Relaxed structures from a DFT study of an O vacancy holding one H in amorphous Ga-Zn oxide (Ga:Zn = 1:5)

They can include metastable forms and reference structures, such as a clean host or a free molecule. Learned potentials proposed many of the starting structures, and made any amorphous part.

A periodic cell (Ga12HO77Zn60, charge +1), relaxed in HSE06:
150
Lattice="12.4306 0 0 0 12.4306 0 0 0 12.4306" pbc="T T T"
O 4.746 3.094 0.194
Zn 5.138 4.981 0.632
Ga 7.706 7.325 0.63
O 9.357 6.542 0.682
Zn 5.875 1.679 0.918
Zn 3.16 2.343 0.96
O 0.855 9.198 1.047
Zn 0.386 1.637 1.083
Zn 10.041 2.986 1.098
Zn 0.27 7.348 1.1
Zn 12.323 10.876 1.164
Ga 3.984 11.38 1.165
O 5.663 10.568 1.305
Zn 9.294 11.641 1.504
O 4.228 0.74 1.588
O 10.423 10.117 1.572
O 3.657 7.835 1.857
O 12.236 0.081 2.073
O 1.678 2.755 2.085
O 11.229 4.19 2.245
Zn 10.367 5.964 2.185
O 7.045 8.013 2.153
Zn 5.242 8.77 2.151
O 4.653 5.023 2.446
Zn 2.257 9.075 2.435
Zn 0.722 4.39 2.458
O 1.6 6.088 2.523
O 3.038 10.817 2.612
O 11.534 7.505 2.715
O 7.951 12.094 2.669
O 6.261 2.215 2.803
O 9.075 2.621 2.767
Ga 3.453 6.34 2.848
Zn 11.245 9.362 3.174
Zn 6.471 11.026 3.191
Ga 7.838 1.384 3.286
Zn 4.607 1.249 3.459
Zn 5.563 3.874 3.671
O 9.142 5.994 3.718
Zn 7.736 7.253 3.679
Zn 8.667 4.092 3.95
Ga 12.369 12.418 3.895
Zn 2.059 2.421 4.04
Zn 11.2 2.965 4.03
Zn 0.515 7.026 3.963
O 5.415 9.61 3.966
O 1.768 8.439 4.297
O 1.567 0.621 4.434
O 0.651 3.73 4.42
O 12.062 10.624 4.406
Zn 3.871 10.836 4.38
O 11.048 1.09 4.529
O 3.972 2.822 4.481
O 5.333 12.267 4.529
O 4.12 6.705 4.564
O 7.002 4.207 4.972
O 7.852 1.038 5.107
Zn 5.398 8.217 5.239
Zn 10.334 5.858 5.285
O 10.144 3.936 5.358
O 7.154 7.409 5.467
Zn 1.095 9.822 5.528
O 12.204 6.299 5.612
H 8.204 9.848 5.716
Zn 9.692 0.733 5.805
Ga 0.769 4.728 5.939
Zn 4.325 5.451 5.904
Zn 2.601 7.46 5.9
Ga 6.351 0.341 5.996
O 2.805 10.789 5.963
Zn 1.9 0.103 6.247
Zn 7.581 5.729 6.196
O 10.687 8.966 6.323
Zn 4.373 2.672 6.381
O 2.383 5.484 6.375
Zn 7.74 2.974 6.52
Zn 8.754 8.373 6.529
Zn 11.159 10.743 6.609
O 9.496 6.564 6.901
O 4.405 8.101 6.881
O 2.991 1.49 7.03
O 6.079 1.925 6.958
O 0.278 11.782 7.108
O 9.354 2.097 7.185
Zn 10.773 3.352 7.24
Zn 11.522 7.53 7.155
O 1.523 8.578 7.157
Zn 8.05 10.607 7.251
O 6.408 11.564 7.33
O 9.63 11.773 7.27
O 0.236 3.796 7.384
O 4.681 4.428 7.422
Zn 3.242 9.658 7.464
O 7.736 4.609 7.717
Zn 2.92 4.723 8.234
Zn 5.708 8.365 8.288
O 7.636 8.904 8.269
Zn 9.325 5.462 8.539
Zn 12.384 0.306 8.638
Zn 9.455 0.815 8.614
Zn 6.162 4.978 8.742
Ga 3.238 1.336 8.787
Zn 6.252 1.772 8.913
O 11.936 6.944 8.936
Zn 1.409 7.714 8.895
Zn 0.047 4.923 9.005
O 10.599 4.156 9.086
O 4.325 9.872 9.063
Zn 5.563 11.401 9.091
O 1.909 5.878 9.285
O 6.171 6.81 9.427
O 4.741 0.69 9.479
O 1.616 0.809 9.593
O 3.026 3.077 9.573
O 11.058 1.078 9.711
O 7.944 1.135 9.76
Zn 7.93 7.94 9.91
O 6.199 3.458 9.998
O 9.372 6.583 10.212
O 1.92 8.902 10.347
Ga 1.511 2.488 10.559
Ga 11.16 7.145 10.617
Zn 10.923 3.045 10.698
O 0.419 3.87 10.721
O 6.673 11.111 10.652
Zn 4.443 3.664 10.805
Ga 3.566 9.556 10.765
Zn 7.677 2.745 11.084
Zn 5.137 6.788 11.078
O 11.081 8.892 11.075
Zn 1.805 5.692 11.21
Ga 7.788 12.389 11.211
Zn 0.465 9.458 11.427
Zn 1.863 12.189 11.358
Zn 11.026 0.187 11.469
O 3.765 5.443 11.535
O 4.858 8.599 11.594
Zn 8.749 5.399 11.661
O 0.127 11.415 11.679
O 9.239 3.606 11.779
O 0.106 6.534 11.804
O 7.941 8.703 11.811
O 3.317 11.064 11.879
O 9.348 11.635 11.948
Zn 6.294 9.84 11.998
O 1.879 1.577 12.103
Zn 9.701 9.588 12.155
O 6.69 5.963 12.272
O 7.41 1.293 12.399
O 11.231 1.899 12.427

A periodic cell (Ga12HO77Zn60, charge +1), relaxed in r2SCAN:
150
Lattice="12.4306 0 0 0 12.4306 0 0 0 12.4306" pbc="T T T"
O 4.638 3.086 0.203
O 10.884 1.216 0.594
Zn 5.167 4.995 0.618
O 9.419 6.5 0.678
Ga 7.812 7.381 0.723
Zn 5.761 1.623 0.894
Zn 3.058 2.342 1.007
Zn 12.393 7.325 0.964
O 0.963 9.008 0.951
Zn 9.982 2.867 1.121
O 5.728 10.523 1.181
Ga 4.022 11.296 1.17
Zn 0.308 1.391 1.334
O 10.413 10.191 1.278
Zn 0.007 10.602 1.304
Zn 9.768 12.149 1.307
O 4.128 0.685 1.59
O 3.816 7.702 1.873
H 10.16 9.647 2.045
O 1.607 2.618 2.208
O 11.221 3.996 2.223
Zn 10.34 5.786 2.216
O 7.311 8.335 2.198
Zn 5.326 8.727 2.165
O 12.423 12.172 2.282
O 4.781 4.925 2.437
Zn 2.33 8.9 2.367
O 8.2 11.991 2.393
Zn 0.711 4.333 2.504
O 11.563 7.223 2.619
O 3.145 10.637 2.616
O 1.782 5.875 2.717
O 6.19 1.988 2.825
O 8.95 2.526 2.769
Zn 7.055 10.526 2.763
Ga 3.581 6.225 2.916
Ga 7.814 1.157 3.22
Zn 4.509 1.141 3.474
Zn 5.639 3.726 3.604
O 9.018 5.995 3.687
Zn 0.566 7.023 3.838
Zn 8.522 7.958 3.769
Zn 8.632 4.061 3.863
O 5.652 9.718 3.923
Zn 11.181 2.869 4.026
Ga 12.376 12.303 4.096
Zn 2.031 2.409 4.168
O 1.893 8.345 4.258
Zn 4.02 10.799 4.377
O 10.989 1.001 4.534
O 0.576 3.682 4.471
Zn 10.412 9.362 4.518
O 1.548 0.616 4.577
O 3.932 3.01 4.605
O 4.29 6.564 4.628
O 11.973 10.594 4.808
O 6.989 4.096 4.938
O 4.856 0.075 4.962
O 7.81 0.585 4.989
Zn 5.526 8.182 5.118
Zn 10.317 5.858 5.153
O 10.114 3.932 5.271
O 7.356 7.614 5.429
O 12.175 6.356 5.54
Zn 1.167 9.696 5.452
Zn 4.104 4.911 5.595
Zn 9.601 0.627 5.779
Ga 0.711 4.776 5.927
Zn 7.454 5.78 5.854
Zn 2.792 7.388 5.863
O 2.8 10.716 5.897
Ga 6.33 0.196 6.03
Zn 2.01 0.017 6.335
O 2.36 5.467 6.346
Zn 4.421 2.411 6.42
Zn 7.709 3.051 6.543
O 10.512 9.094 6.558
O 4.507 8.236 6.77
Zn 8.699 8.244 6.755
O 9.631 6.539 6.87
Zn 11.288 10.814 6.869
O 6.191 1.837 6.976
O 9.303 2.079 7.07
Zn 10.733 3.383 7.099
Zn 11.457 7.469 7.082
O 1.592 8.511 7.106
O 2.928 1.487 7.163
O 6.416 11.383 7.35
O 0.363 11.855 7.303
O 0.187 3.817 7.373
O 4.601 4.27 7.405
Zn 3.258 9.658 7.418
O 9.614 11.762 7.413
O 7.616 4.779 7.521
Zn 8.113 10.714 7.902
Zn 2.915 4.705 8.209
Zn 5.692 8.372 8.251
O 7.678 8.896 8.317
Zn 9.203 5.471 8.436
Zn 9.436 0.937 8.605
Zn 6.043 4.993 8.596
Zn 12.398 0.498 8.705
Zn 1.405 7.615 8.767
Ga 3.183 1.385 8.926
Zn 6.213 1.847 8.927
O 10.454 4.149 8.916
O 11.94 6.904 8.856
Zn 0.01 4.865 9.042
O 4.246 9.862 9.073
Zn 5.431 11.424 9.065
O 1.876 5.79 9.298
O 6.184 6.817 9.367
O 4.74 0.731 9.525
O 1.595 0.807 9.741
O 7.922 1.243 9.733
O 2.922 3.096 9.73
O 11.006 1.162 9.784
Zn 7.896 7.819 9.947
O 6.16 3.554 9.995
O 9.36 6.505 10.181
O 6.769 11.074 10.447
Zn 10.691 3.057 10.478
Ga 11.142 7.133 10.511
O 1.995 8.516 10.48
Ga 1.397 2.507 10.7
O 0.094 3.688 10.686
Zn 4.389 3.757 10.821
Ga 3.548 9.475 10.784
O 11.077 8.896 10.942
Zn 7.59 2.795 11.106
Zn 5.284 6.81 11.095
Ga 7.766 12.421 11.133
Zn 2.024 6.269 11.181
Zn 11.103 0.062 11.389
Zn 0.489 9.361 11.385
O 3.838 5.573 11.544
Zn 1.843 12.168 11.468
O 4.922 8.605 11.567
Zn 8.78 5.361 11.694
O 0.111 6.559 11.677
O 0.15 11.29 11.746
O 9.341 11.639 11.7
O 9.268 3.518 11.784
O 7.956 8.662 11.758
Zn 9.638 9.696 11.891
Zn 6.353 9.863 11.873
O 3.3 11 11.879
O 1.672 1.547 12.244
O 7.29 1.291 12.335
O 6.761 6.01 12.345

A periodic cell (Ga12HO77Zn60, charge +1), relaxed in HSE06:
150
Lattice="12.4306 0 0 0 12.4306 0 0 0 12.4306" pbc="T T T"
O 4.632 3.092 0.216
O 10.878 1.193 0.62
Zn 5.15 5.003 0.625
O 9.402 6.498 0.681
Ga 7.799 7.375 0.714
Zn 5.762 1.635 0.896
Zn 12.396 7.347 0.949
O 0.953 9.024 0.949
Zn 3.057 2.317 1.011
Zn 9.984 2.857 1.119
O 5.727 10.517 1.175
Ga 4.03 11.295 1.168
Zn 0.314 1.379 1.345
O 10.397 10.205 1.282
Zn 12.412 10.617 1.289
Zn 9.712 12.148 1.291
O 4.138 0.678 1.592
O 3.809 7.701 1.878
H 10.141 9.671 2.048
O 1.613 2.613 2.216
O 11.221 3.989 2.217
Zn 10.341 5.784 2.206
O 7.3 8.324 2.185
Zn 5.313 8.734 2.17
O 0.068 12.163 2.299
O 4.808 4.955 2.45
Zn 2.329 8.908 2.362
O 8.174 11.999 2.406
Zn 0.715 4.323 2.503
O 11.578 7.197 2.602
O 3.169 10.63 2.612
O 1.796 5.856 2.727
O 6.192 1.995 2.822
O 8.934 2.529 2.756
Zn 7.05 10.513 2.762
Ga 3.584 6.231 2.923
Ga 7.809 1.166 3.228
Zn 4.529 1.143 3.476
Zn 5.645 3.731 3.603
O 9.029 5.986 3.682
Zn 0.573 7.01 3.828
Zn 8.504 7.939 3.757
Zn 8.643 4.057 3.863
O 5.654 9.703 3.928
Zn 11.19 2.87 4.027
Ga 12.38 12.305 4.102
Zn 2.024 2.413 4.176
O 1.881 8.347 4.25
Zn 4.029 10.796 4.381
O 10.985 0.997 4.517
O 0.576 3.689 4.474
Zn 10.409 9.381 4.523
O 1.529 0.635 4.614
O 3.938 3.011 4.608
O 4.281 6.563 4.634
O 11.977 10.608 4.827
O 4.882 0.067 4.949
O 7.002 4.093 4.934
O 7.81 0.603 4.994
Zn 10.325 5.853 5.146
Zn 5.531 8.168 5.126
O 10.122 3.929 5.269
O 7.357 7.597 5.429
Zn 1.18 9.701 5.448
O 12.177 6.356 5.536
Zn 4.084 4.91 5.597
Zn 9.602 0.635 5.775
Ga 0.707 4.782 5.924
Zn 7.478 5.767 5.855
Zn 2.788 7.393 5.859
O 2.806 10.722 5.897
Ga 6.335 0.205 6.034
O 2.351 5.47 6.344
Zn 1.998 0.012 6.354
Zn 4.418 2.417 6.427
Zn 7.711 3.048 6.544
O 10.506 9.092 6.561
Zn 8.698 8.234 6.747
O 4.511 8.239 6.772
O 9.627 6.529 6.859
Zn 11.286 10.812 6.88
O 6.19 1.841 6.977
O 9.313 2.081 7.07
Zn 10.74 3.386 7.097
Zn 11.447 7.466 7.073
O 1.599 8.51 7.106
O 2.942 1.475 7.178
O 0.375 11.82 7.345
O 0.197 3.823 7.368
O 4.592 4.276 7.407
Zn 3.257 9.652 7.412
O 6.426 11.403 7.356
O 9.616 11.764 7.41
O 7.62 4.774 7.528
Zn 8.112 10.715 7.897
Zn 2.897 4.702 8.198
Zn 5.69 8.373 8.254
O 7.684 8.895 8.309
Zn 9.211 5.471 8.434
Zn 9.443 0.938 8.599
Zn 6.047 4.987 8.594
Zn 12.417 0.475 8.737
O 11.935 6.913 8.85
Zn 1.397 7.625 8.772
Ga 3.19 1.392 8.937
Zn 6.215 1.846 8.928
O 10.465 4.153 8.909
Zn 0.013 4.867 9.037
O 4.238 9.876 9.071
Zn 5.429 11.428 9.065
O 1.874 5.798 9.292
O 6.179 6.817 9.365
O 4.742 0.736 9.526
O 7.925 1.23 9.727
O 2.926 3.095 9.741
O 1.609 0.816 9.753
O 11.007 1.157 9.785
Zn 7.893 7.813 9.941
O 6.165 3.551 9.997
O 9.366 6.506 10.179
Zn 10.703 3.063 10.467
Ga 11.143 7.141 10.502
O 1.987 8.546 10.466
O 6.758 11.073 10.453
Ga 1.404 2.51 10.703
O 0.104 3.686 10.683
Zn 4.398 3.747 10.831
Ga 3.542 9.487 10.775
O 11.075 8.895 10.947
Zn 7.601 2.779 11.099
Zn 5.28 6.809 11.094
Ga 7.754 12.417 11.123
Zn 2.017 6.251 11.172
Zn 11.086 0.071 11.4
Zn 0.485 9.374 11.381
O 3.838 5.568 11.542
O 4.908 8.606 11.548
Zn 1.841 12.173 11.476
Zn 8.789 5.363 11.696
O 0.104 6.561 11.666
O 0.144 11.302 11.735
O 9.325 11.637 11.696
O 9.271 3.517 11.774
O 7.952 8.657 11.754
Zn 9.632 9.693 11.889
Zn 6.344 9.851 11.868
O 3.298 11.004 11.882
O 1.667 1.554 12.246
O 7.276 1.282 12.321
O 6.754 6.012 12.34
